Relaxed crystal structures

Na6TlI8 (Fm-3m), relaxed in r2SCAN+rVV10:
{"group": "Fm-3m", "cell": {"a": 12.736}, "sites": [["Na", "24d", 0, 0.25, 0.25], ["Tl", "4a", 0, 0, 0], ["I", "8c", 0.25, 0.25, 0.25], ["I", "24e", 0.2527, 0, 0]]}

Tl6PbI8 (R-3), relaxed in r2SCAN+rVV10:
{"group": "R-3", "cell": {"a": 10.34, "c": 20.287}, "sites": [["Tl", "18f", 0.0123, 0.3956, 0.9263], ["Pb", "3a", 0, 0, 0], ["I", "6c", 0, 0, 0.3343], ["I", "18f", 0.0061, 0.2579, 0.0906]]}

Tl6PbI8 (Fm-3m), relaxed in r2SCAN+rVV10:
{"group": "Fm-3m", "cell": {"a": 13.868}, "sites": [["Tl", "24d", 0, 0.25, 0.25], ["Pb", "4a", 0, 0, 0], ["I", "8c", 0.25, 0.25, 0.25], ["I", "24e", 0.2357, 0, 0]]}

Tl6PbI8 (Fm-3m), relaxed in r2SCANh:
{"group": "Fm-3m", "cell": {"a": 14.069}, "sites": [["Tl", "24d", 0, 0.25, 0.25], ["Pb", "4a", 0, 0, 0], ["I", "8c", 0.25, 0.25, 0.25], ["I", "24e", 0.2323, 0, 0]]}

Cs4TlI5 (I4), relaxed in r2SCAN+rVV10:
{"group": "I4", "cell": {"a": 11.904, "c": 7.582}, "sites": [["Cs", "8c", 0.0942, 0.3002, 0], ["Tl", "2a", 0, 0, 0.4943], ["I", "2a", 0, 0, 0.0381], ["I", "8c", 0.0957, 0.2835, 0.5001]]}

Tl4GeI6 (P4/mnc), relaxed in r2SCAN+rVV10:
{"group": "P4/mnc", "cell": {"a": 9.037, "c": 9.947}, "sites": [["Tl", "8g", 0.1467, 0.6467, 0.25], ["Ge", "2a", 0, 0, 0], ["I", "4e", 0, 0, 0.2981], ["I", "8h", 0.1393, 0.3069, 0]]}

Tl4SnI6 (Pbam), relaxed in r2SCAN+rVV10:
{"group": "Pbam", "cell": {"a": 9.832, "b": 18.979, "c": 4.56}, "sites": [["Tl", "4g", 0.1034, 0.4205, 0], ["Tl", "4g", 0.2015, 0.7048, 0], ["Sn", "2b", 0, 0, 0.5], ["I", "4g", 0.0601, 0.8858, 0], ["I", "4h", 0.095, 0.2856, 0.5], ["I", "4h", 0.1975, 0.5543, 0.5]]}

Tl4SnI6 (P4/mnc), relaxed in r2SCAN+rVV10:
{"group": "P4/mnc", "cell": {"a": 9.142, "c": 10.081}, "sites": [["Tl", "8g", 0.151, 0.651, 0.25], ["Sn", "2a", 0, 0, 0], ["I", "4e", 0, 0, 0.3068], ["I", "8h", 0.1398, 0.3192, 0]]}

Tl4HgI6 (P4/mnc), relaxed in r2SCAN+rVV10:
{"group": "P4/mnc", "cell": {"a": 9.351, "c": 9.299}, "sites": [["Tl", "8g", 0.1458, 0.6458, 0.25], ["Hg", "2a", 0, 0, 0], ["I", "4e", 0, 0, 0.2912], ["I", "8h", 0.1443, 0.3273, 0]]}
